Relaxed crystal structures

ScMnPd2Sb2 (P-4m2), relaxed in r2SCAN:
{"group": "P-4m2", "cell": {"a": 4.447, "c": 6.28}, "sites": [["Sc", "1a", 0, 0, 0], ["Mn", "1c", 0.5, 0.5, 0.5], ["Sb", "1b", 0.5, 0.5, 0], ["Sb", "1d", 0, 0, 0.5], ["Pd", "2g", 0, 0.5, 0.2501]]}

Mg2MnCu3Sb3 (Imm2), relaxed in r2SCAN:
{"group": "Imm2", "cell": {"a": 4.352, "b": 13.045, "c": 6.154}, "sites": [["Mn", "2a", 0, 0, 0], ["Mg", "4d", 0, 0.3329, 0.0014], ["Sb", "2a", 0, 0, 0.503], ["Sb", "4d", 0, 0.3345, 0.501], ["Cu", "2b", 0, 0.5, 0.2542], ["Cu", "4d", 0, 0.1651, 0.2499]]}

Ti2MnCo3Sb3 (Imm2), relaxed in r2SCAN:
{"group": "Imm2", "cell": {"a": 4.15, "b": 12.412, "c": 5.855}, "sites": [["Mn", "2a", 0, 0, 0], ["Ti", "4d", 0, 0.3334, 0.0031], ["Sb", "2a", 0, 0, 0.5019], ["Sb", "4d", 0, 0.3344, 0.5045], ["Co", "2b", 0, 0.5, 0.246], ["Co", "4d", 0, 0.1676, 0.2549]]}

Mg2MnCu3Bi3 (Imm2), relaxed in r2SCAN:
{"group": "Imm2", "cell": {"a": 4.474, "b": 13.438, "c": 6.331}, "sites": [["Mn", "2a", 0, 0, 0], ["Mg", "4d", 0, 0.3334, -0.0016], ["Bi", "2a", 0, 0, 0.5012], ["Bi", "4d", 0, 0.3338, 0.4976], ["Cu", "2b", 0, 0.5, 0.2544], ["Cu", "4d", 0, 0.1647, 0.2458]]}

Mg2MnPd3Te3 (Imm2), relaxed in r2SCAN:
{"group": "Imm2", "cell": {"a": 4.49, "b": 13.463, "c": 6.338}, "sites": [["Mn", "2a", 0, 0, 0], ["Mg", "4d", 0, 0.3333, -0.0006], ["Te", "2a", 0, 0, 0.502], ["Te", "4d", 0, 0.3327, 0.4989], ["Pd", "2b", 0, 0.5, 0.2542], ["Pd", "4d", 0, 0.1651, 0.2477]]}

Mg2MnCu3Sb2As (Imm2), relaxed in r2SCAN:
{"group": "Imm2", "cell": {"a": 4.283, "b": 12.765, "c": 6.099}, "sites": [["Mn", "2a", 0, 0, 0], ["Mg", "4d", 0, 0.3363, 0.0175], ["As", "2a", 0, 0, 0.5187], ["Sb", "4d", 0, 0.3346, 0.5168], ["Cu", "2b", 0, 0.5, 0.2586], ["Cu", "4d", 0, 0.1591, 0.2707]]}

Mg2MnAu3Sb3 (Imm2), relaxed in r2SCAN:
{"group": "Imm2", "cell": {"a": 4.568, "b": 13.717, "c": 6.448}, "sites": [["Mn", "2a", 0, 0, 0], ["Mg", "4d", 0, 0.3333, -0.0014], ["Sb", "2a", 0, 0, 0.4994], ["Sb", "4d", 0, 0.334, 0.4983], ["Au", "2b", 0, 0.5, 0.2498], ["Au", "4d", 0, 0.1667, 0.2486]]}

Mg2MnAu3Sb3 (I-4m2), relaxed in r2SCAN:
{"group": "I-4m2", "cell": {"a": 4.564, "c": 19.377}, "sites": [["Mn", "2a", 0, 0, 0], ["Mg", "4e", 0, 0, 0.3333], ["Sb", "2b", 0, 0, 0.5], ["Sb", "4e", 0, 0, 0.166], ["Au", "4f", 0, 0.5, 0.083], ["Au", "2d", 0, 0.5, 0.75]]}

Mg2MnAu3Sb3 (P21/c), relaxed in r2SCAN:
{"group": "P2_1/c", "cell": {"a": 7.511, "b": 7.824, "c": 15.089, "beta": 116.85}, "sites": [["Mg", "4e", 0.0966, 0.0219, 0.3699], ["Mg", "4e", 0.2321, 0.5225, 0.464], ["Mn", "4e", 0.4341, 0.0159, 0.7049], ["Au", "4e", 0.1328, 0.6416, 0.0412], ["Au", "4e", 0.1981, 0.1359, 0.794], ["Au", "4e", 0.4638, 0.6427, 0.3749], ["Sb", "4e", 0.1702, 0.1893, 0.1231], ["Sb", "4e", 0.1757, 0.6724, 0.7113], ["Sb", "4e", 0.4965, 0.1747, 0.4537]]}

MgAuSb (P63mc), relaxed in r2SCAN:
{"group": "P6_3mc", "cell": {"a": 4.508, "c": 7.738}, "sites": [["Mg", "2a", 0, 0, 0], ["Au", "2b", "1/3", "2/3", 0.3906], ["Sb", "2b", "1/3", "2/3", 0.7489]]}
